Relaxed point defects in InSe (P63/mmc)

Each is one defect in a periodic cell, named by the atoms that it adds and removes. Nearby atoms may have rearranged, and its site needn't be the most stable one. Unless it was free, the lattice is the bulk crystal's, which may come from another functional.

Li in place of one In atom (In27LiSe28), relaxed in r2SCAN+rVV10:
56
Lattice="-8.0333 6.9571 0 -10.0416 -3.4785 0 -2.0083 3.4785 16.9305" pbc="T T T"
Li -10.21 -0.991 1.182
Se -2.244 1.173 1.516
Se -10.189 1.482 1.452
Se -6.201 1.144 1.58
Se -14.29 1.359 1.584
Se -12.364 4.7 1.61
Se -8.059 4.78 1.581
In -4.153 2.421 2.697
In -10.21 5.841 2.708
In -12.175 2.362 2.816
In -8.176 2.396 2.78
Se -8.654 -1.93 2.957
In -6.071 -0.982 3.117
In -16.228 2.301 3.121
In -9.673 -1.387 5.385
In -3.969 2.337 5.476
In -9.979 5.634 5.485
In -12.025 2.267 5.585
In -7.888 2.318 5.551
In -5.913 5.635 5.871
In -13.855 5.786 5.86
Se -1.812 1.134 6.494
Se -9.916 0.943 6.571
Se -13.886 1.021 7.004
Se -5.898 1.229 6.952
Se -11.864 4.523 6.997
Se -15.915 4.555 7.005
Se -8.059 4.554 6.968
Se -8.022 2.303 10.05
Se -18.075 5.786 10.028
Se -12.041 2.311 10.086
Se -3.994 2.303 10.085
Se -14.033 5.793 10.082
Se -10.027 5.8 10.066
Se -6.002 5.767 10.082
In -10.027 1.136 11.312
In -6.021 1.16 11.344
In -16.074 4.632 11.311
In -8.033 4.618 11.332
In -10.02 8.111 11.349
In -12.028 4.635 11.351
In -3.999 4.618 11.366
In -10.006 1.139 14.091
In -16.081 4.644 14.096
In -8.039 4.638 14.117
In -12.048 4.676 14.139
In -14.072 8.112 14.132
In -10.042 8.126 14.131
In -4.047 4.614 14.158
Se -12.024 2.311 15.364
Se -8.044 2.319 15.399
Se -18.07 5.808 15.396
Se -14.08 5.788 15.392
Se -10.023 5.804 15.399
Se -6.04 5.818 15.389
Se -12.056 9.252 15.414

Li in place of one In atom (In27LiSe28, charge +2), loosely relaxed in r2SCAN+rVV10:
56
Lattice="-8.0333 6.9571 0 -10.0416 -3.4785 0 -2.0083 3.4785 16.9305" pbc="T T T"
Se -14.143 1.294 1.488
Se -8.018 4.8 1.5
Se -10.05 1.151 1.619
Se -5.971 1.255 1.609
Se -12.022 4.792 1.607
Se -8.312 -2.082 2.106
Se -1.729 1.461 2.068
In -6.06 -1.089 2.746
In -12.039 2.375 2.661
In -8.09 2.445 2.653
In -3.972 2.485 2.774
In -9.973 5.963 2.794
In -16.083 2.419 2.865
Li -10.018 -0.7 3.356
In -12.243 2.263 5.44
In -7.952 2.342 5.445
In -3.998 2.353 5.594
In -6.068 5.632 5.63
In -9.981 5.675 5.581
In -14.072 5.781 5.609
Se -10.069 1.049 6.404
Se -6.051 1.149 6.807
Se -12.057 4.547 6.772
Se -8.07 4.526 6.949
Se -2.23 0.952 6.98
Se -14.052 1.107 6.956
Se -15.845 4.415 7.033
In -10.034 -1.319 7.348
Se -12.051 2.316 9.915
Se -8.007 2.289 9.932
Se -4.033 2.294 9.962
Se -10.027 5.738 9.964
Se -14.022 5.793 9.962
Se -6.01 5.763 9.966
Se -18.067 5.783 10.072
In -14.033 1.134 11.235
In -10.047 1.267 11.242
In -8.014 4.6 11.249
In -6.037 1.138 11.264
In -15.961 4.569 11.257
In -12.045 4.603 11.259
In -10.134 8.027 11.25
In -10.063 1.153 14.039
In -16.066 4.612 14.045
In -8.035 4.605 14.039
In -4.005 4.617 14.026
In -10.057 8.085 14.04
In -12.053 4.597 14.057
In -14.073 8.093 14.053
Se -12.057 2.285 15.328
Se -8.049 2.289 15.31
Se -18.082 5.78 15.264
Se -14.058 5.769 15.302
Se -10.036 5.771 15.299
Se -6.013 5.764 15.288
Se -12.053 9.26 15.294

Li in place of one In atom (In27LiSe28, charge +1, atomic moments summing to 0.6 μB), loosely relaxed in r2SCAN+rVV10:
56
Lattice="-8.0333 6.9571 0 -10.0416 -3.4785 0 -2.0083 3.4785 16.9305" pbc="T T T"
Se -10.02 1.231 1.539
Se -5.981 1.216 1.542
Se -8.022 4.808 1.477
Se -14.146 1.245 1.577
Se -12.065 4.828 1.572
Se -8.233 -2.084 1.882
Se -1.796 1.414 1.862
In -12.021 2.42 2.585
In -8.03 2.459 2.636
In -6.088 -1.078 2.832
In -3.977 2.374 2.789
In -16.116 2.487 2.819
In -9.994 5.974 2.767
Li -10.017 -0.753 3.1
In -12.181 2.256 5.385
In -7.892 2.308 5.415
In -9.98 5.67 5.544
Se -10.023 0.615 5.643
In -4.027 2.252 5.586
In -6.099 5.665 5.602
In -14.047 5.752 5.64
Se -14.035 1.09 6.839
Se -12 4.469 6.791
Se -6.076 1.11 6.895
Se -8.075 4.484 6.929
Se -10.277 7.861 7.039
Se -15.844 4.381 7.09
In -10.049 -1.324 7.326
Se -12.064 2.324 9.995
Se -8.047 2.323 10.003
Se -4.044 2.342 10.017
Se -14.027 5.821 10.012
Se -10.031 5.766 10.038
Se -6.021 5.766 10.027
Se -18.083 5.84 10.071
In -14.047 1.159 11.332
In -6.053 1.173 11.304
In -10.063 1.288 11.338
In -15.99 4.599 11.274
In -12.057 4.626 11.318
In -8.027 4.627 11.329
In -10.136 8.075 11.294
In -10.051 1.177 14.13
In -16.074 4.647 14.068
In -12.053 4.626 14.113
In -8.02 4.636 14.115
In -4.004 4.651 14.12
In -14.067 8.127 14.09
In -10.043 8.129 14.091
Se -18.069 5.799 15.34
Se -14.07 5.801 15.341
Se -10.034 5.809 15.345
Se -12.045 2.322 15.403
Se -8.029 2.318 15.38
Se -6.013 5.821 15.359
Se -12.05 9.275 15.357

Li in place of one In atom (In63LiSe64, charge -2), relaxed in r2SCAN+rVV10:
128
Lattice="16.0666 0 0 8.0333 13.9141 0 0 0 16.9305" pbc="T T T"
Se 2.004 1.145 1.49
Se 13.976 1.135 1.494
Se 16.031 4.671 1.487
Se 5.991 1.165 1.582
Se 9.997 1.162 1.586
Se 3.971 4.636 1.584
Se 7.997 4.636 1.577
Se 12.017 4.63 1.582
Se 5.991 8.117 1.579
Se 10.005 8.116 1.579
Se 14.012 8.109 1.583
Se 18.051 8.113 1.581
Se 7.997 11.605 1.587
Se 12.005 11.59 1.586
Se 16.03 11.588 1.578
Se 20.053 11.586 1.587
Li 16.032 2.307 2.338
In 3.895 2.282 2.819
In 7.995 2.309 2.843
In 12.092 2.279 2.827
In 14.098 5.736 2.819
In 17.956 5.743 2.821
In 5.972 5.787 2.837
In 10.023 5.787 2.838
In 7.999 9.3 2.839
In 12.024 9.281 2.842
In 16.031 9.257 2.832
In 20.041 9.28 2.844
In 14.013 12.759 2.833
In 18.047 12.755 2.836
In 22.064 12.847 2.829
In 9.996 12.855 2.826
In 16.025 2.307 5.203
In 3.919 2.281 5.614
In 7.996 2.311 5.625
In 12.068 2.273 5.622
In 5.977 5.788 5.621
In 10.017 5.787 5.622
In 14.076 5.753 5.614
In 17.986 5.754 5.615
In 8.002 9.29 5.624
In 12.02 9.273 5.624
In 16.032 9.262 5.622
In 20.047 9.27 5.627
In 10.011 12.822 5.621
In 14.018 12.754 5.623
In 18.045 12.75 5.626
In 22.052 12.82 5.624
Se 1.933 1.181 6.909
Se 5.982 1.161 6.886
Se 10.002 1.155 6.891
Se 14.056 1.176 6.915
Se 3.976 4.627 6.874
Se 7.995 4.638 6.894
Se 12.017 4.623 6.873
Se 16.031 4.587 6.897
Se 5.996 8.111 6.895
Se 10.005 8.111 6.895
Se 14.021 8.102 6.885
Se 18.04 8.102 6.887
Se 7.998 11.605 6.873
Se 12.012 11.59 6.889
Se 16.029 11.588 6.891
Se 20.05 11.586 6.892
Se 4.016 2.318 10.033
Se 8.033 2.319 10.035
Se 12.05 2.318 10.032
Se 16.065 2.317 10.039
Se 6.025 5.798 10.032
Se 10.039 5.798 10.032
Se 14.058 5.795 10.032
Se 18.074 5.796 10.032
Se 8.033 9.274 10.032
Se 12.049 9.275 10.034
Se 16.066 9.275 10.036
Se 20.083 9.276 10.036
Se 10.041 12.755 10.033
Se 14.058 12.754 10.036
Se 18.074 12.754 10.036
Se 22.092 12.754 10.033
In 2.006 1.159 11.311
In 6.021 1.16 11.307
In 10.044 1.16 11.307
In 14.057 1.158 11.311
In 4.014 4.636 11.305
In 8.032 4.638 11.306
In 12.049 4.636 11.305
In 16.065 4.635 11.311
In 6.024 8.115 11.306
In 10.04 8.116 11.306
In 14.057 8.111 11.306
In 18.073 8.111 11.307
In 8.032 11.595 11.305
In 12.045 11.596 11.307
In 16.065 11.594 11.309
In 20.086 11.597 11.307
In 2.007 1.159 14.105
In 6.022 1.161 14.096
In 10.044 1.161 14.095
In 14.06 1.16 14.105
In 4.015 4.637 14.092
In 8.033 4.638 14.095
In 12.051 4.638 14.091
In 16.066 4.636 14.105
In 6.026 8.116 14.095
In 10.04 8.115 14.095
In 14.057 8.11 14.095
In 18.075 8.111 14.096
In 8.034 11.595 14.092
In 12.046 11.595 14.095
In 16.067 11.594 14.097
In 20.088 11.595 14.096
Se 4.02 2.324 15.368
Se 8.034 2.32 15.366
Se 12.047 2.324 15.366
Se 16.067 2.319 15.375
Se 6.026 5.798 15.365
Se 10.042 5.798 15.366
Se 14.053 5.797 15.369
Se 18.08 5.797 15.369
Se 8.034 9.276 15.367
Se 12.049 9.275 15.365
Se 16.067 9.274 15.366
Se 20.084 9.275 15.366
Se 10.04 12.749 15.369
Se 22.095 12.75 15.369
Se 14.058 12.755 15.366
Se 18.077 12.755 15.366

Li in place of one In atom (In63LiSe64, charge -1, atomic moments summing to 0.6 μB), relaxed in r2SCAN+rVV10:
128
Lattice="16.0666 0 0 8.0333 13.9141 0 0 0 16.9305" pbc="T T T"
Se 6.007 1.163 1.547
Se 3.988 4.644 1.547
Se 18.052 8.128 1.549
Se 1.982 1.163 1.587
Se 9.99 1.16 1.551
Se 14.009 1.151 1.592
Se 8 4.638 1.566
Se 12.012 4.636 1.55
Se 16.035 4.648 1.585
Se 5.995 8.119 1.566
Se 10.011 8.118 1.566
Se 14.016 8.128 1.551
Se 8.001 11.595 1.55
Se 12.024 11.584 1.55
Se 16.035 11.594 1.565
Se 20.045 11.578 1.551
Li 16.029 2.32 2.363
In 3.951 2.304 2.792
In 7.998 2.311 2.826
In 12.045 2.297 2.8
In 5.979 5.793 2.824
In 10.023 5.791 2.824
In 14.059 5.777 2.795
In 18.006 5.779 2.796
In 8.004 9.296 2.824
In 12.027 9.284 2.826
In 16.035 9.263 2.814
In 20.043 9.279 2.827
In 10.011 12.802 2.794
In 14.016 12.764 2.813
In 18.054 12.76 2.815
In 22.057 12.792 2.799
In 16.028 2.316 5.478
In 4.007 2.329 5.575
In 8 2.313 5.613
In 11.99 2.325 5.583
In 5.991 5.797 5.61
In 10.011 5.796 5.61
In 14.005 5.81 5.578
In 18.059 5.809 5.579
In 8.005 9.279 5.61
In 12.024 9.279 5.612
In 16.035 9.267 5.605
In 20.048 9.275 5.614
In 10.016 12.732 5.578
In 22.056 12.725 5.582
In 14.022 12.759 5.604
In 18.05 12.755 5.606
Se 1.97 1.164 6.815
Se 14.025 1.157 6.82
Se 16.031 4.63 6.818
Se 5.991 1.158 6.891
Se 10.003 1.153 6.894
Se 3.986 4.639 6.886
Se 7.999 4.637 6.885
Se 12.012 4.638 6.887
Se 5.995 8.116 6.886
Se 10.011 8.116 6.886
Se 14.026 8.116 6.891
Se 18.042 8.115 6.891
Se 8.005 11.592 6.887
Se 12.022 11.595 6.891
Se 16.033 11.592 6.872
Se 20.048 11.59 6.894
Se 4.01 2.315 10.029
Se 8.032 2.319 10.034
Se 12.055 2.315 10.028
Se 16.066 2.318 10.032
Se 6.023 5.797 10.028
Se 10.04 5.797 10.029
Se 14.063 5.793 10.029
Se 18.067 5.793 10.03
Se 8.032 9.276 10.029
Se 12.049 9.275 10.032
Se 16.065 9.276 10.033
Se 20.082 9.275 10.034
Se 10.04 12.761 10.028
Se 14.057 12.754 10.032
Se 18.074 12.754 10.034
Se 22.091 12.76 10.028
In 2.003 1.16 11.315
In 6.02 1.16 11.304
In 10.043 1.16 11.304
In 14.06 1.16 11.314
In 4.013 4.636 11.3
In 8.031 4.639 11.303
In 12.05 4.635 11.3
In 16.064 4.633 11.315
In 6.024 8.115 11.303
In 10.039 8.115 11.302
In 14.057 8.112 11.304
In 18.072 8.113 11.304
In 8.032 11.597 11.3
In 12.045 11.596 11.303
In 16.064 11.594 11.305
In 20.084 11.596 11.304
In 2.005 1.16 14.106
In 6.02 1.161 14.091
In 10.045 1.161 14.092
In 14.061 1.16 14.105
In 4.012 4.636 14.088
In 8.032 4.638 14.088
In 12.052 4.635 14.089
In 16.065 4.633 14.106
In 6.024 8.116 14.088
In 10.04 8.115 14.088
In 14.056 8.11 14.092
In 18.073 8.11 14.091
In 8.033 11.598 14.089
In 12.044 11.596 14.091
In 16.065 11.594 14.091
In 20.087 11.596 14.092
Se 4.018 2.323 15.365
Se 8.033 2.32 15.357
Se 12.048 2.323 15.366
Se 16.066 2.318 15.379
Se 6.023 5.798 15.357
Se 10.041 5.797 15.357
Se 14.053 5.797 15.367
Se 18.078 5.797 15.366
Se 8.032 9.276 15.357
Se 12.048 9.276 15.357
Se 16.065 9.275 15.358
Se 20.082 9.275 15.357
Se 10.039 12.752 15.366
Se 14.057 12.755 15.358
Se 18.074 12.755 15.358
Se 22.093 12.752 15.366
